Relaxed structures from a DFT study of Ru on Ga's site in GaAs (F-43m)

They can include metastable forms and reference structures, such as a clean host or a free molecule. Learned potentials proposed many of the starting structures, and made any amorphous part.

A periodic cell (As108Ga107Ru, charge -1, net moment 2 μB), relaxed in HSE06:
216
Lattice="0 0 -17.0037 17.0042 0 0 0 -17.0043 0" pbc="T T T"
Ga 11.347 -17 -16.999
Ga 14.175 -8.5 -17.002
Ga 11.347 -5.658 -16.998
Ga 0.005 -5.648 -16.999
Ga 8.505 -2.833 -17.002
Ga 14.209 -2.783 -16.965
As 1.346 -15.701 -15.658
As 7.084 -15.588 -15.589
As 12.762 -15.585 -15.584
As 4.226 -12.78 -15.6
As 9.919 -12.751 -15.587
As 15.58 -12.767 -15.594
As 1.413 -9.923 -15.591
As 7.076 -9.925 -15.59
As 12.755 -9.919 -15.587
As 4.248 -7.083 -15.587
As 9.923 -7.084 -15.587
As 15.59 -7.078 -15.588
As 7.088 -4.254 -15.586
As 1.417 -4.227 -15.587
As 12.766 -4.236 -15.585
As 4.256 -1.425 -15.586
As 9.922 -1.415 -15.586
As 15.622 -1.356 -15.538
Ga 5.657 -14.176 -14.175
Ga 11.342 -14.175 -14.176
Ga 17.002 -14.227 -14.214
Ga 2.826 -11.352 -14.178
Ga 8.497 -11.339 -14.172
Ga 14.177 -11.345 -14.177
Ga 0.001 -8.502 -14.173
Ga 5.661 -8.506 -14.173
Ga 11.338 -8.504 -14.17
Ga 2.825 -5.655 -14.179
Ga 8.502 -5.672 -14.169
Ga 14.171 -5.664 -14.165
Ga 5.67 -2.833 -14.171
Ga 11.335 -2.835 -14.165
Ga 16.98 -2.828 -14.159
Ga 2.812 -0.005 -14.192
Ga 8.503 0 -14.17
Ga 14.151 -0.019 -14.147
As 4.24 -15.596 -12.763
As 9.919 -15.585 -12.753
As 1.403 -12.78 -12.778
As 7.078 -12.756 -12.758
As 12.753 -12.754 -12.754
As 4.244 -9.929 -12.76
As 9.916 -9.92 -12.755
As 15.587 -9.921 -12.757
As 1.417 -7.083 -12.756
As 7.081 -7.09 -12.755
As 12.752 -7.086 -12.752
As 4.25 -4.25 -12.753
As 9.916 -4.255 -12.751
As 7.087 -1.418 -12.752
As 15.576 -15.591 -12.749
As 15.585 -4.264 -12.736
As 1.418 -1.425 -12.748
As 12.729 -1.422 -12.727
Ga 0 -11.35 -11.351
Ga 2.829 -14.176 -11.346
Ga 8.498 -14.171 -11.34
Ga 14.172 -14.17 -11.335
Ga 5.664 -11.339 -11.34
Ga 11.336 -11.338 -11.339
Ga 2.831 -8.506 -11.343
Ga 8.501 -8.504 -11.337
Ga 14.172 -8.503 -11.337
Ga -0.002 -5.675 -11.328
Ga 5.665 -5.67 -11.339
Ga 11.338 -5.668 -11.333
Ga 2.832 -2.833 -11.334
Ga 8.503 -2.835 -11.334
Ga 14.168 -2.838 -11.331
Ga -0.001 -0.002 -11.341
Ga 5.662 0 -11.342
Ga 11.325 0.001 -11.323
As 1.415 -15.588 -9.92
As 7.081 -15.588 -9.923
As 12.751 -15.585 -9.915
As 4.246 -12.756 -9.926
As 9.916 -12.753 -9.922
As 15.586 -12.751 -9.917
As 1.414 -9.925 -9.928
As 7.082 -9.921 -9.922
As 12.751 -9.918 -9.921
As 4.249 -7.09 -9.923
As 9.918 -7.086 -9.919
As 15.586 -7.089 -9.913
As 1.417 -4.254 -9.916
As 7.084 -4.254 -9.92
As 12.752 -4.253 -9.911
As 4.252 -1.418 -9.917
As 9.914 -1.419 -9.91
As 15.587 -1.417 -9.917
Ga 8.5 -17.001 -8.504
Ga 14.172 -17.003 -8.499
Ga 0 -14.17 -8.5
Ga 5.664 -14.171 -8.506
Ga 11.335 -14.168 -8.502
Ga 2.832 -11.339 -8.507
Ga 8.501 -11.337 -8.503
Ga 14.171 -11.331 -8.501
Ga 0.001 -8.504 -8.503
Ga 5.667 -8.504 -8.503
Ga 11.337 -8.501 -8.5
Ga 2.835 -5.672 -8.502
Ga 8.504 -5.667 -8.5
Ga 14.174 -5.666 -8.495
Ga 0.002 -2.833 -8.499
Ga 5.67 -2.835 -8.501
Ga 11.34 -2.832 -8.494
Ga 2.833 0 -8.501
As 4.251 -15.585 -7.085
As 9.916 -15.585 -7.088
As 15.588 -15.585 -7.082
As 1.417 -12.75 -7.085
As 7.082 -12.753 -7.088
As 12.751 -12.748 -7.088
As 4.249 -9.92 -7.088
As 9.918 -9.918 -7.086
As 15.586 -9.91 -7.086
As 1.417 -7.084 -7.081
As 7.085 -7.086 -7.086
As 12.754 -7.083 -7.081
As 4.253 -4.255 -7.088
As 9.922 -4.251 -7.082
As 15.589 -4.247 -7.078
As 1.418 -1.415 -7.082
As 7.094 -1.419 -7.09
As 12.757 -1.415 -7.078
Ga 0.004 -17 -5.657
Ga 11.337 -16.998 -5.667
Ga 2.828 -14.175 -5.663
Ga 8.502 -14.168 -5.669
Ga 14.169 -14.164 -5.668
Ga 5.665 -11.338 -5.668
Ga 11.338 -11.332 -5.666
Ga 17.002 -11.328 -5.674
Ga 2.834 -8.504 -5.666
Ga 8.504 -8.501 -5.667
Ga 14.174 -8.493 -5.662
Ga 0.006 -5.658 -5.657
Ga 5.671 -5.668 -5.666
Ga 11.343 -5.662 -5.661
Ga 2.839 -2.835 -5.669
Ga 8.51 -2.832 -5.664
Ga 14.183 -2.821 -5.652
Ga 5.681 0.001 -5.679
As 7.089 -15.585 -4.253
As 12.749 -15.58 -4.255
As 4.25 -12.754 -4.251
As 9.916 -12.748 -4.253
As 15.585 -12.738 -4.266
As 7.083 -9.918 -4.253
As 12.754 -9.912 -4.25
As 4.252 -7.086 -4.252
As 9.923 -7.083 -4.25
As 7.093 -4.253 -4.252
As 4.276 -1.422 -4.275
As 1.419 -15.585 -4.242
As 1.417 -9.919 -4.249
As 15.59 -7.075 -4.242
As 1.419 -4.236 -4.238
As 12.76 -4.244 -4.244
As 9.926 -1.415 -4.247
As 15.593 -1.404 -4.233
Ga 2.857 -0.018 -2.853
Ga 8.505 -17.003 -2.832
Ga 14.187 -16.964 -2.817
Ga 5.669 -14.17 -2.832
Ga 11.336 -14.164 -2.836
Ga 16.972 -14.175 -2.837
Ga 2.827 -11.345 -2.828
Ga 8.503 -11.332 -2.833
Ga 14.168 -11.335 -2.836
Ga 0.002 -8.5 -2.829
Ga 5.667 -8.503 -2.832
Ga 11.343 -8.493 -2.83
Ga 2.838 -5.664 -2.833
Ga 8.509 -5.666 -2.831
Ga 14.187 -5.644 -2.818
Ga 0.038 -2.783 -2.795
Ga 5.673 -2.838 -2.836
Ga 11.352 -2.821 -2.821
As 4.255 -15.591 -1.429
As 9.923 -15.585 -1.416
As 15.611 -15.577 -1.393
As 1.409 -12.767 -1.424
As 7.087 -12.751 -1.418
As 12.738 -12.738 -1.419
As 4.247 -9.921 -1.417
As 9.918 -9.91 -1.418
As 15.588 -9.921 -1.416
As 1.416 -7.078 -1.414
As 7.091 -7.089 -1.418
As 12.762 -7.075 -1.414
As 4.268 -4.264 -1.419
As 9.926 -4.247 -1.415
As 15.6 -4.218 -1.405
As 1.466 -1.356 -1.382
As 7.087 -1.417 -1.418
As 12.771 -1.404 -1.411
Ga 2.791 -14.226 -0.003
Ga 8.504 -14.17 0
Ga 14.167 -14.175 -0.032
Ga -0.001 -11.352 -0.001
Ga 5.653 -11.35 0
Ga 11.331 -11.328 -0.003
Ga 2.831 -8.502 0
Ga 8.501 -8.503 0.001
Ga 5.676 -5.675 -0.002
Ga 2.845 -2.828 -0.024
Ga 5.663 -0.002 -0.001
Ru 16.969 -0.047 -0.035

A periodic cell (As108Ga107Ru, net moment 1 μB), relaxed in HSE06:
216
Lattice="0 0 -17.0037 17.0042 0 0 0 -17.0043 0" pbc="T T T"
Ga 8.503 -14.172 -16.997
Ga 5.67 -11.336 -17.001
Ga 11.338 -11.337 -16.997
Ga 8.502 -8.504 -17.001
As 1.416 -15.583 -15.589
As 7.083 -15.583 -15.579
As 12.752 -15.586 -15.586
As 9.917 -12.751 -15.58
As 4.251 -12.75 -15.583
As 15.587 -12.75 -15.587
As 1.418 -9.917 -15.585
As 7.084 -9.918 -15.583
As 12.749 -9.917 -15.578
As 4.25 -7.084 -15.586
As 9.916 -7.085 -15.583
As 15.581 -7.083 -15.593
As 7.084 -4.252 -15.585
As 12.749 -4.25 -15.589
As 1.413 -4.247 -15.595
As 4.249 -1.41 -15.593
As 9.916 -1.417 -15.587
As 15.585 -1.414 -15.589
Ga 2.834 -16.999 -14.173
Ga 0 -14.166 -14.17
Ga 5.667 -14.158 -14.156
Ga 11.336 -14.17 -14.166
Ga 2.837 -11.332 -14.164
Ga 8.499 -11.333 -14.162
Ga 14.171 -11.334 -14.166
Ga 5.667 -8.5 -14.165
Ga 11.324 -8.501 -14.156
Ga 16.996 -8.5 -14.178
Ga 2.829 -5.662 -14.177
Ga 8.499 -5.671 -14.164
Ga 14.165 -5.668 -14.173
Ga 5.666 -2.825 -14.178
Ga 11.333 -2.834 -14.17
Ga 17.002 -2.831 -14.172
Ga 8.501 0 -14.166
Ga 14.169 0.002 -14.17
As 4.252 -15.586 -12.751
As 9.916 -15.585 -12.75
As 15.585 -15.583 -12.754
As 1.418 -12.751 -12.752
As 12.751 -12.75 -12.75
As 15.589 -9.917 -12.752
As 1.401 -7.074 -12.769
As 12.752 -7.086 -12.751
As 9.917 -4.252 -12.752
As 4.24 -4.234 -12.77
As 15.579 -4.247 -12.757
As 1.412 -1.409 -12.757
As 7.084 -1.419 -12.752
As 12.749 -1.415 -12.754
As 7.082 -12.732 -12.729
As 4.248 -9.91 -12.745
As 9.897 -9.915 -12.729
As 7.076 -7.081 -12.745
Ga 2.819 -8.482 -11.351
Ga 5.649 -5.651 -11.352
Ga 17.001 -16.999 -11.336
Ga 2.834 -14.17 -11.336
Ga 8.501 -14.168 -11.33
Ga 14.17 -14.167 -11.333
Ga 0.006 -11.332 -11.333
Ga 5.66 -11.306 -11.3
Ga 11.333 -11.335 -11.33
Ga 8.471 -8.494 -11.3
Ga 14.171 -8.502 -11.334
Ga 11.336 -5.668 -11.336
Ga 16.997 -5.662 -11.341
Ga 2.828 -2.826 -11.341
Ga 8.499 -2.839 -11.333
Ga 14.165 -2.831 -11.336
Ga 5.668 -0.001 -11.334
Ga 11.334 0.001 -11.333
As 1.418 -15.586 -9.918
As 7.086 -15.589 -9.917
As 12.752 -15.586 -9.918
As 4.254 -12.758 -9.916
As 9.922 -12.756 -9.915
As 15.591 -12.75 -9.918
As 1.425 -9.91 -9.922
As 12.755 -9.92 -9.917
As 4.234 -7.065 -9.935
As 9.923 -7.088 -9.916
As 15.588 -7.084 -9.92
As 7.076 -4.258 -9.923
As 12.752 -4.253 -9.918
As 1.4 -4.233 -9.93
As 4.25 -1.417 -9.92
As 9.916 -1.42 -9.919
As 15.581 -1.41 -9.921
As 7.049 -9.884 -9.805
Ga 14.168 -17.002 -8.502
Ga 0.014 -14.158 -8.503
Ga 5.673 -14.171 -8.497
Ga 11.338 -14.172 -8.497
Ga 2.869 -11.306 -8.51
Ga 8.513 -11.347 -8.481
Ga 14.173 -11.336 -8.5
Ga 0.004 -8.5 -8.503
Ru 5.627 -8.463 -8.543
Ga 11.337 -8.507 -8.497
Ga 2.817 -5.65 -8.521
Ga 8.471 -5.703 -8.51
Ga 14.171 -5.67 -8.501
Ga 5.666 -2.838 -8.503
Ga 11.324 -2.848 -8.503
Ga 16.996 -2.825 -8.504
Ga 2.835 -0.001 -8.501
Ga 8.502 -0.003 -8.5
As 4.253 -15.589 -7.084
As 9.923 -15.594 -7.083
As 15.595 -15.583 -7.087
As 7.096 -12.767 -7.074
As 12.759 -12.757 -7.083
As 1.441 -12.732 -7.089
As 4.365 -9.883 -7.121
As 9.933 -9.93 -7.074
As 15.591 -9.918 -7.086
As 7.046 -7.198 -7.124
As 1.425 -7.081 -7.094
As 12.754 -7.087 -7.085
As 4.247 -4.257 -7.094
As 9.897 -4.275 -7.089
As 15.589 -4.252 -7.086
As 1.418 -1.419 -7.086
As 7.084 -1.42 -7.086
As 12.749 -1.425 -7.087
Ga 2.84 -14.168 -5.669
Ga 8.51 -14.182 -5.66
Ga 14.177 -14.172 -5.667
Ga 0.008 -11.333 -5.671
Ga 5.689 -11.347 -5.658
Ga 11.348 -11.344 -5.66
Ga 2.87 -8.494 -5.699
Ga 8.51 -8.523 -5.66
Ga 14.173 -8.504 -5.668
Ga 0.005 -5.671 -5.671
Ga 5.66 -5.703 -5.699
Ga 11.333 -5.674 -5.669
Ga 2.836 -2.839 -5.671
Ga 8.499 -2.842 -5.671
Ga 14.171 -2.838 -5.669
Ga 0.003 0 -5.669
Ga 5.67 -0.003 -5.668
Ga 11.338 -0.007 -5.667
As 1.419 -15.585 -4.254
As 12.755 -15.589 -4.251
As 15.594 -12.751 -4.253
As 1.441 -9.915 -4.273
As 15.591 -7.085 -4.254
As 1.418 -4.252 -4.253
As 7.081 -4.275 -4.273
As 12.75 -4.254 -4.254
As 4.251 -1.42 -4.254
As 9.917 -1.424 -4.253
As 15.587 -1.417 -4.254
As 7.087 -15.594 -4.247
As 4.255 -12.756 -4.248
As 9.924 -12.758 -4.246
As 7.096 -9.93 -4.238
As 12.759 -9.921 -4.247
As 4.254 -7.087 -4.247
As 9.92 -7.089 -4.25
Ga 0.004 -14.17 -2.834
Ga 5.673 -14.172 -2.832
Ga 11.34 -14.174 -2.83
Ga 2.84 -11.335 -2.837
Ga 8.51 -11.344 -2.823
Ga 14.177 -11.337 -2.832
Ga 0.014 -8.501 -2.846
Ga 5.673 -8.507 -2.833
Ga 11.337 -8.507 -2.833
Ga 2.834 -5.668 -2.834
Ga 8.501 -5.674 -2.837
Ga 14.17 -5.671 -2.837
Ga 0 -2.834 -2.838
Ga 5.667 -2.848 -2.846
Ga 11.336 -2.838 -2.834
Ga 2.836 0.001 -2.836
Ga 8.503 -0.007 -2.832
Ga 14.172 -0.001 -2.834
As 4.252 -15.586 -1.418
As 9.919 -15.589 -1.415
As 15.588 -15.586 -1.418
As 7.087 -12.757 -1.411
As 12.755 -12.753 -1.415
As 1.42 -12.75 -1.419
As 4.253 -9.919 -1.416
As 9.923 -9.921 -1.411
As 15.596 -9.917 -1.422
As 1.419 -7.086 -1.418
As 7.085 -7.087 -1.416
As 12.751 -7.086 -1.419
As 4.252 -4.253 -1.418
As 9.916 -4.254 -1.42
As 15.585 -4.25 -1.421
As 1.416 -1.415 -1.421
As 7.083 -1.425 -1.422
As 12.752 -1.418 -1.419
Ga 5.668 -17.002 -0.003
Ga 2.837 -14.167 0
Ga 14.172 -14.17 0.002
Ga 0.004 -11.334 0.001
Ga 2.836 -8.502 0.001
Ga 14.168 -8.502 -0.003
Ga 5.668 -5.67 0.001
Ga 11.333 -5.671 -0.001
Ga 17.001 -5.668 -0.005
Ga 2.834 -2.831 -0.005
Ga 8.501 -2.838 0
Ga 14.169 -2.834 -0.001
Ga 0 0.002 -0.001
Ga 11.336 -0.001 0.001

A periodic cell (As108Ga107Ru, charge +1), relaxed in HSE06:
216
Lattice="0 0 -17.0037 17.0042 0 0 0 -17.0043 0" pbc="T T T"
Ga 14.175 -14.175 -16.976
Ga 11.344 -11.344 -17
Ga 5.663 -5.663 -17
Ga 2.832 -2.832 -16.979
Ru 0.01 -0.009 -16.994
As 1.369 -15.63 -15.635
As 7.087 -15.587 -15.587
As 12.742 -15.585 -15.586
As 4.239 -12.764 -15.585
As 9.917 -12.752 -15.588
As 15.585 -12.742 -15.586
As 1.417 -9.916 -15.587
As 7.081 -9.923 -15.587
As 12.753 -9.917 -15.588
As 4.251 -7.086 -15.587
As 9.923 -7.081 -15.588
As 15.587 -7.087 -15.587
As 1.418 -4.26 -15.586
As 7.086 -4.251 -15.587
As 12.764 -4.239 -15.585
As 4.26 -1.418 -15.586
As 9.916 -1.417 -15.587
As 15.63 -1.368 -15.636
Ga 14.169 -16.974 -14.17
Ga 5.669 -14.174 -14.172
Ga 11.328 -14.162 -14.163
Ga 16.974 -14.169 -14.17
Ga 2.832 -11.334 -14.172
Ga 8.501 -11.336 -14.17
Ga 14.162 -11.328 -14.163
Ga 0 -8.502 -14.168
Ga 5.669 -8.503 -14.169
Ga 11.336 -8.501 -14.17
Ga 2.841 -5.675 -14.163
Ga 8.503 -5.669 -14.169
Ga 14.173 -5.669 -14.172
Ga 0.025 -2.832 -14.172
Ga 5.674 -2.841 -14.163
Ga 11.335 -2.831 -14.172
Ga 2.832 -0.025 -14.172
Ga 8.502 0 -14.169
As 4.239 -15.586 -12.764
As 9.917 -15.587 -12.753
As 1.419 -12.764 -12.765
As 7.082 -12.755 -12.754
As 12.751 -12.751 -12.751
As 4.25 -9.921 -12.754
As 9.918 -9.918 -12.753
As 15.587 -9.917 -12.753
As 1.417 -7.086 -12.753
As 7.086 -7.086 -12.753
As 12.754 -7.082 -12.754
As 4.253 -4.253 -12.751
As 9.921 -4.25 -12.754
As 15.586 -4.239 -12.765
As 7.086 -1.417 -12.753
As 12.764 -1.419 -12.765
As 15.586 -15.586 -12.742
As 1.418 -1.418 -12.744
Ga 11.342 -16.999 -11.341
Ga 2.832 -14.174 -11.335
Ga 8.5 -14.17 -11.334
Ga 14.163 -14.163 -11.328
Ga 5.668 -11.336 -11.336
Ga 11.334 -11.334 -11.333
Ga 16.999 -11.342 -11.341
Ga 2.834 -8.503 -11.335
Ga 8.502 -8.502 -11.335
Ga 14.17 -8.5 -11.334
Ga 0.004 -5.663 -11.341
Ga 5.671 -5.671 -11.333
Ga 11.336 -5.668 -11.336
Ga 2.841 -2.841 -11.329
Ga 8.503 -2.834 -11.335
Ga 14.174 -2.832 -11.335
Ga 0.001 -0.001 -11.328
Ga 5.663 -0.004 -11.341
As 1.417 -15.587 -9.917
As 7.081 -15.59 -9.923
As 12.753 -15.587 -9.917
As 4.249 -12.755 -9.922
As 9.918 -12.754 -9.918
As 15.587 -12.752 -9.917
As 1.416 -9.923 -9.923
As 7.085 -9.919 -9.919
As 12.754 -9.918 -9.918
As 4.251 -7.086 -9.918
As 9.919 -7.084 -9.919
As 15.59 -7.081 -9.923
As 1.417 -4.251 -9.918
As 7.086 -4.251 -9.918
As 12.755 -4.249 -9.922
As 4.251 -1.417 -9.918
As 9.923 -1.416 -9.923
As 15.587 -1.417 -9.917
Ga 8.503 -17.003 -8.501
Ga 0 -14.17 -8.502
Ga 5.67 -14.17 -8.504
Ga 11.335 -14.17 -8.499
Ga 2.834 -11.336 -8.503
Ga 8.502 -11.335 -8.502
Ga 14.17 -11.335 -8.499
Ga 5.669 -8.502 -8.502
Ga 11.335 -8.502 -8.502
Ga 17.003 -8.503 -8.501
Ga 2.834 -5.669 -8.501
Ga 8.502 -5.669 -8.502
Ga 14.17 -5.67 -8.504
Ga 0.001 -2.835 -8.502
Ga 5.669 -2.834 -8.501
Ga 11.336 -2.834 -8.503
Ga 2.835 0 -8.502
Ga 14.17 0 -8.502
As 4.251 -15.587 -7.087
As 9.924 -15.589 -7.08
As 15.587 -15.587 -7.087
As 1.416 -12.753 -7.087
As 7.086 -12.754 -7.086
As 12.755 -12.755 -7.082
As 4.251 -9.918 -7.086
As 9.919 -9.919 -7.085
As 15.589 -9.924 -7.08
As 1.416 -7.081 -7.081
As 7.085 -7.084 -7.085
As 12.754 -7.086 -7.086
As 9.918 -4.251 -7.086
As 15.587 -4.251 -7.087
As 4.25 -4.25 -7.083
As 1.417 -1.417 -7.088
As 7.081 -1.416 -7.081
As 12.753 -1.416 -7.087
Ga 5.663 -16.999 -5.662
Ga 2.841 -14.162 -5.676
Ga 8.505 -14.17 -5.669
Ga 14.173 -14.173 -5.667
Ga 0.004 -11.344 -5.66
Ga 5.671 -11.334 -5.67
Ga 11.337 -11.337 -5.667
Ga 2.834 -8.501 -5.669
Ga 8.502 -8.502 -5.669
Ga 14.17 -8.505 -5.669
Ga 5.668 -5.668 -5.668
Ga 11.334 -5.671 -5.67
Ga 16.999 -5.663 -5.662
Ga 2.831 -2.831 -5.67
Ga 8.501 -2.834 -5.668
Ga 14.162 -2.841 -5.676
Ga 0 0 -5.677
Ga 11.344 -0.004 -5.66
As 1.418 -15.585 -4.262
As 7.086 -15.587 -4.252
As 4.253 -12.751 -4.253
As 1.416 -9.917 -4.252
As 7.086 -9.918 -4.25
As 9.918 -7.086 -4.25
As 15.587 -7.087 -4.252
As 12.751 -4.253 -4.253
As 9.917 -1.416 -4.251
As 15.585 -1.418 -4.262
As 12.768 -15.587 -4.236
As 9.922 -12.755 -4.249
As 15.587 -12.768 -4.236
As 12.755 -9.922 -4.249
As 4.25 -7.082 -4.25
As 1.419 -4.239 -4.24
As 7.082 -4.249 -4.25
As 4.239 -1.419 -4.24
Ga 2.833 -16.974 -2.835
Ga 0.027 -14.175 -2.829
Ga 5.676 -14.163 -2.841
Ga 11.337 -14.173 -2.831
Ga 2.841 -11.328 -2.842
Ga 8.505 -11.335 -2.834
Ga 14.173 -11.337 -2.831
Ga 0 -8.502 -2.834
Ga 5.67 -8.5 -2.834
Ga 11.335 -8.505 -2.834
Ga 2.832 -5.669 -2.831
Ga 8.5 -5.67 -2.834
Ga 14.163 -5.676 -2.841
Ga 5.669 -2.832 -2.831
Ga 11.328 -2.841 -2.842
Ga 16.974 -2.834 -2.835
Ga 8.502 0 -2.834
Ga 14.175 -0.028 -2.829
As 4.262 -15.586 -1.418
As 9.917 -15.587 -1.418
As 15.648 -15.648 -1.357
As 7.087 -12.753 -1.417
As 12.768 -12.768 -1.417
As 1.418 -12.742 -1.419
As 4.251 -9.917 -1.417
As 9.924 -9.924 -1.415
As 15.587 -9.917 -1.418
As 1.417 -7.087 -1.417
As 7.081 -7.081 -1.415
As 12.752 -7.087 -1.417
As 9.917 -4.251 -1.417
As 15.586 -4.262 -1.418
As 4.239 -4.239 -1.418
As 1.368 -1.368 -1.374
As 7.087 -1.417 -1.417
As 12.742 -1.418 -1.419
Ga 2.834 -14.169 -0.03
Ga 8.502 -14.17 0
Ga 0 -11.328 0
Ga 5.663 -11.342 -0.005
Ga 2.835 -8.502 0
Ga 8.503 -8.503 -0.002
Ga 14.17 -8.502 0
Ga 0.001 -5.676 0.001
Ga 11.342 -5.663 -0.005
Ga 8.502 -2.835 0.001
Ga 14.169 -2.834 -0.03
Ga 5.676 -0.001 0.001
Ga 11.328 0 0
